Relaxed structures: Pm-3m ErMg(100) on P-6m2 WC(10-11)

4 cells of ErMg(100) on 5 of WC(10-11), with [001] along [10-1-2]; the film is strained by +1.1% and −3.1% in the plane and +1.4% along its normal. The learned potential PET-MAD placed the film on the substrate, for up to three pairs of terminations. DFT then relaxed up to 6 Å on each side of the interface, with the rest of the substrate held and the rest of the film rigid, and the same atoms of each slab alone.

The interface (35 C, 16 Er, 16 Mg and 35 W atoms), relaxed in r2SCAN+rVV10:
102
Lattice="0 7.5774 0 -7.2623 3.7887 0 0 0 40.96" pbc="T T F"
C -2.908 2.945 6.801
C -0.003 2.945 6.801
C -4.36 6.734 6.801
C -1.455 6.734 6.801
C -5.812 10.522 6.801
W -1.45 1.397 7.087
W -5.808 5.185 7.087
W -2.903 5.185 7.087
W -7.26 8.974 7.087
W -4.355 8.974 7.087
C -0.001 0.858 8.643
C -4.358 4.646 8.643
C -1.453 4.646 8.643
C -5.81 8.435 8.643
C -2.905 8.435 8.643
W -2.906 3.023 8.936
W -0.001 3.023 8.936
W -4.358 6.812 8.936
W -1.453 6.812 8.936
W -5.81 10.601 8.936
C -4.359 2.513 10.539
C -1.454 2.513 10.539
C -5.811 6.301 10.539
C -2.906 6.301 10.539
C -0.001 6.301 10.539
W 0 0.901 10.843
W -4.357 4.69 10.843
W -1.452 4.69 10.843
W -5.81 8.479 10.843
W -2.905 8.479 10.843
C -5.81 4.182 12.422
C -2.905 4.182 12.422
C 0 4.182 12.422
C -4.357 7.971 12.422
C -1.452 7.97 12.422
W -4.357 2.566 12.735
W -1.452 2.566 12.735
W -5.81 6.355 12.735
W -2.905 6.355 12.735
W 0 6.355 12.735
C -2.904 2.058 14.3
C -7.259 5.85 14.304
C -4.354 5.853 14.319
C -1.453 5.853 14.319
C -5.811 9.638 14.303
W -5.809 4.24 14.61
W -2.904 4.24 14.61
W -7.26 8.028 14.61
W -4.355 8.023 14.615
W -1.452 8.024 14.615
C -4.36 3.731 16.159
C -1.448 3.731 16.158
C -5.799 7.519 16.191
C -2.903 7.528 16.22
C -0.007 7.519 16.192
W -2.903 2.095 16.481
W -7.244 5.896 16.496
W -4.342 5.922 16.545
W -1.464 5.923 16.545
W -5.824 9.686 16.497
C -1.41 1.598 18.087
C -5.778 5.431 18.111
C -0.029 5.429 18.112
C -4.397 9.173 18.085
W -1.52 3.734 18.248
W -4.284 3.733 18.251
W -7.133 3.805 18.329
C -2.903 5.468 18.255
W -5.935 7.594 18.325
W -2.903 7.649 18.383
Er -4.661 5.724 20.284
Er -1.166 5.725 20.289
Er -1.109 1.78 20.489
Er -4.709 9.361 20.491
Mg -6.519 3.745 22.32
Mg -6.57 7.538 22.323
Mg -2.908 3.783 22.372
Mg -2.909 7.499 22.38
Er -4.746 5.651 24.247
Er -1.075 5.652 24.248
Er -1.101 1.85 24.26
Er -4.719 9.429 24.263
Mg -6.541 3.754 26.137
Mg -2.91 3.754 26.137
Mg -6.541 7.542 26.137
Mg -2.91 7.542 26.137
Er -1.094 1.859 28.037
Er -4.726 5.648 28.037
Er -1.094 5.648 28.037
Er -4.726 9.437 28.037
Mg -6.539 3.753 29.971
Mg -2.908 3.753 29.971
Mg -6.539 7.542 29.971
Mg -2.908 7.542 29.971
Er -1.096 1.86 31.94
Er -4.727 5.648 31.94
Er -1.096 5.648 31.94
Er -4.727 9.437 31.94
Mg -6.541 3.754 33.956
Mg -2.91 3.754 33.956
Mg -6.541 7.543 33.956
Mg -2.91 7.543 33.956

The strained slab of Pm-3m ErMg(100) alone (16 Er and 16 Mg atoms), relaxed in r2SCAN+rVV10:
32
Lattice="0 7.5774 0 -7.2623 3.7887 0 0 0 26.88" pbc="T T F"
Er -1.092 1.884 6.843
Er -4.724 5.672 6.843
Er -1.092 5.672 6.843
Er -4.724 9.461 6.843
Mg -6.539 3.778 8.657
Mg -2.908 3.778 8.657
Mg -6.539 7.566 8.657
Mg -2.908 7.566 8.657
Er -1.092 1.883 10.523
Er -4.723 5.672 10.523
Er -1.092 5.672 10.523
Er -4.723 9.461 10.523
Mg -6.539 3.777 12.435
Mg -2.908 3.777 12.435
Mg -6.539 7.566 12.435
Mg -2.908 7.566 12.435
Er -1.092 1.883 14.335
Er -4.723 5.672 14.335
Er -1.092 5.672 14.335
Er -4.723 9.46 14.335
Mg -6.537 3.777 16.269
Mg -2.906 3.777 16.269
Mg -6.537 7.566 16.269
Mg -2.906 7.566 16.269
Er -1.094 1.883 18.238
Er -4.725 5.672 18.238
Er -1.094 5.672 18.238
Er -4.725 9.461 18.238
Mg -6.539 3.778 20.254
Mg -2.908 3.778 20.254
Mg -6.539 7.567 20.254
Mg -2.908 7.567 20.254

The interface (35 C, 16 Er, 16 Mg and 35 W atoms), relaxed in r2SCAN+rVV10:
102
Lattice="0 7.5774 0 -7.2623 3.7887 0 0 0 40.32" pbc="T T F"
C -2.908 2.945 6.813
C -0.003 2.945 6.813
C -4.36 6.734 6.813
C -1.455 6.734 6.813
C -5.812 10.522 6.813
W -1.45 1.397 7.099
W -5.808 5.185 7.099
W -2.903 5.185 7.099
W -7.26 8.974 7.099
W -4.355 8.974 7.099
C -0.001 0.858 8.655
C -4.358 4.646 8.655
C -1.453 4.646 8.655
C -5.81 8.435 8.655
C -2.905 8.435 8.655
W -2.906 3.023 8.947
W -0.001 3.023 8.947
W -4.358 6.812 8.947
W -1.453 6.812 8.947
W -5.81 10.601 8.947
C -4.359 2.513 10.551
C -1.454 2.513 10.551
C -5.811 6.301 10.551
C -2.906 6.301 10.551
C -0.001 6.301 10.551
W 0 0.901 10.855
W -4.357 4.69 10.855
W -1.452 4.69 10.855
W -5.81 8.479 10.855
W -2.905 8.479 10.855
C -5.81 4.182 12.433
C -2.905 4.182 12.433
C 0 4.182 12.433
C -4.357 7.971 12.433
C -1.452 7.97 12.433
W -4.357 2.566 12.747
W -1.452 2.566 12.747
W -5.81 6.355 12.747
W -2.905 6.355 12.747
W 0 6.355 12.747
C -2.905 2.055 14.314
C -7.261 5.849 14.319
C -4.357 5.852 14.325
C -1.452 5.852 14.324
C -5.81 9.637 14.318
W -5.806 4.237 14.62
W -2.904 4.238 14.618
W -0.003 4.237 14.62
W -4.357 8.024 14.623
W -1.451 8.025 14.623
C -4.354 3.731 16.188
C -1.456 3.731 16.189
C -5.813 7.519 16.211
C -2.904 7.522 16.218
C -7.257 11.308 16.209
W -2.904 2.103 16.498
W -7.247 5.896 16.511
W -4.346 5.908 16.535
W -1.462 5.907 16.533
W -5.822 9.684 16.508
C -1.421 1.6 18.057
C -5.758 5.429 18.093
C -0.053 5.422 18.089
C -4.386 9.178 18.056
C -2.904 5.424 18.162
W -4.346 3.747 18.309
W -1.471 3.747 18.309
W -7.195 3.804 18.34
W -5.877 7.599 18.341
W -2.899 7.621 18.36
Mg -4.552 5.835 20.099
Mg -1.26 5.838 20.095
Mg -1.254 1.759 20.272
Mg -4.513 9.331 20.271
Er -6.406 3.749 21.879
Er -6.649 7.549 21.875
Er -2.895 3.808 22.014
Er -2.893 7.537 22.212
Mg -1.018 1.856 23.846
Mg -4.769 9.435 23.847
Mg -4.79 5.671 23.858
Mg -0.999 5.673 23.858
Er -6.524 3.763 25.73
Er -2.893 3.763 25.73
Er -6.524 7.552 25.73
Er -2.893 7.552 25.73
Mg -1.078 1.869 27.631
Mg -4.709 5.657 27.631
Mg -1.078 5.657 27.631
Mg -4.709 9.446 27.631
Er -6.53 3.764 29.585
Er -2.899 3.764 29.585
Er -6.53 7.553 29.585
Er -2.899 7.553 29.585
Mg -1.078 1.872 31.538
Mg -4.709 5.66 31.538
Mg -1.078 5.66 31.538
Mg -4.709 9.449 31.538
Er -6.527 3.765 33.437
Er -2.896 3.765 33.437
Er -6.527 7.554 33.437
Er -2.896 7.554 33.437

The strained slab of Pm-3m ErMg(100) alone (16 Er and 16 Mg atoms), relaxed in r2SCAN+rVV10:
32
Lattice="0 7.5774 0 -7.2623 3.7887 0 0 0 26.88" pbc="T T F"
Mg -1.079 1.823 6.671
Mg -4.712 5.613 6.671
Mg -1.08 5.62 6.67
Mg -4.711 9.408 6.67
Er -6.527 3.721 8.703
Er -2.894 3.722 8.702
Er -6.526 7.511 8.703
Er -2.897 7.511 8.702
Mg -1.08 1.827 10.634
Mg -4.711 5.615 10.634
Mg -1.081 5.616 10.634
Mg -4.711 9.405 10.634
Er -6.527 3.722 12.542
Er -2.896 3.722 12.542
Er -6.527 7.51 12.542
Er -2.896 7.51 12.542
Mg -1.08 1.827 14.443
Mg -4.711 5.616 14.443
Mg -1.08 5.616 14.443
Mg -4.711 9.405 14.443
Er -6.533 3.723 16.397
Er -2.902 3.723 16.397
Er -6.533 7.511 16.397
Er -2.902 7.511 16.397
Mg -1.081 1.83 18.35
Mg -4.712 5.619 18.35
Mg -1.081 5.619 18.35
Mg -4.712 9.408 18.35
Er -6.53 3.724 20.248
Er -2.899 3.724 20.248
Er -6.53 7.512 20.248
Er -2.899 7.512 20.248
